Relaxed structures: Ge0.90625Sn0.09375/Ge on Ge(001)

Each layer is strained to the substrate's lattice, and an alloy is one quasirandom cell.

A superlattice of the two layers (Ge93Sn3), relaxed in r2SCAN:
96
Lattice="7.9903 0 0 0 7.9903 0 0 0 34.3669" pbc="T T T"
Ge 4.013 7.987 0.747
Ge 7.973 0.001 0.757
Ge 4.002 3.994 0.767
Ge 7.985 3.991 0.777
Ge 2.003 0.005 2.132
Ge 2.003 3.988 2.184
Ge 5.989 3.996 2.208
Ge 5.988 7.984 2.204
Ge 2.011 1.968 3.58
Ge 5.981 1.994 3.629
Ge 1.998 6.019 3.555
Ge 5.99 5.991 3.643
Ge 0.023 1.973 4.999
Ge 0.045 6.009 5.016
Ge 3.947 6.01 5.02
Ge 3.972 1.975 5.052
Ge 0.105 3.979 6.377
Ge 3.881 4.007 6.418
Ge 0.023 0.008 6.463
Ge 3.974 7.97 6.504
Ge 1.972 3.971 7.94
Sn 6.007 4.056 7.865
Ge 6.014 7.942 7.871
Ge 1.978 0.017 7.953
Ge 1.915 5.988 9.334
Ge 1.989 1.995 9.439
Ge 6.092 6.087 9.414
Sn 5.98 1.918 9.529
Ge 0.031 6.016 10.889
Sn 3.981 6.009 10.892
Ge 0.104 1.983 10.989
Ge 3.873 1.979 11.007
Ge 0.022 4.018 12.35
Ge 3.973 3.933 12.44
Ge 0.048 7.973 12.389
Ge 3.946 0.059 12.478
Ge 6.012 0.019 13.8
Ge 1.976 4.008 13.841
Ge 6.013 3.977 13.796
Ge 1.975 7.982 13.893
Ge 6.021 1.999 15.247
Ge 5.994 5.992 15.211
Ge 1.969 2.012 15.27
Ge 1.993 5.982 15.285
Ge 4.001 2.004 16.65
Ge 7.985 2.004 16.703
Ge 4.011 5.989 16.666
Ge 7.971 5.989 16.674
Ge 4.002 0.005 18.077
Ge 4.006 3.993 18.086
Ge 7.98 4.004 18.109
Ge 7.984 7.985 18.099
Ge 5.987 0.002 19.516
Ge 2.003 4 19.507
Ge 5.987 3.996 19.526
Ge 2.003 7.988 19.504
Ge 2 1.998 20.925
Ge 5.991 1.997 20.938
Ge 2.004 5.995 20.931
Ge 5.987 5.996 20.938
Ge 0.003 1.998 22.35
Ge 0.002 5.994 22.348
Ge 3.993 1.998 22.354
Ge 3.994 5.994 22.359
Ge 0.002 0.001 23.77
Ge 3.995 0.002 23.775
Ge 0.002 3.996 23.769
Ge 3.995 3.995 23.774
Ge 1.997 0.001 25.192
Ge 5.995 0.001 25.191
Ge 1.997 3.995 25.192
Ge 5.995 3.995 25.191
Ge 1.998 1.997 26.611
Ge 5.995 1.997 26.612
Ge 1.998 5.994 26.61
Ge 5.995 5.993 26.611
Ge 0.003 1.996 28.032
Ge 3.995 1.996 28.031
Ge 0.003 5.993 28.031
Ge 3.995 5.993 28.03
Ge 0.004 3.995 29.448
Ge 3.993 3.995 29.449
Ge 0.003 7.989 29.453
Ge 3.995 7.989 29.453
Ge 1.998 3.994 30.874
Ge 5.995 3.995 30.859
Ge 1.998 7.989 30.877
Ge 5.995 7.988 30.869
Ge 1.998 1.998 32.298
Ge 5.995 2.002 32.279
Ge 1.997 5.99 32.297
Ge 5.996 5.986 32.283
Ge 4.007 2.001 33.706
Ge 7.981 2.001 33.71
Ge 4.004 5.986 33.706
Ge 7.984 5.986 33.714
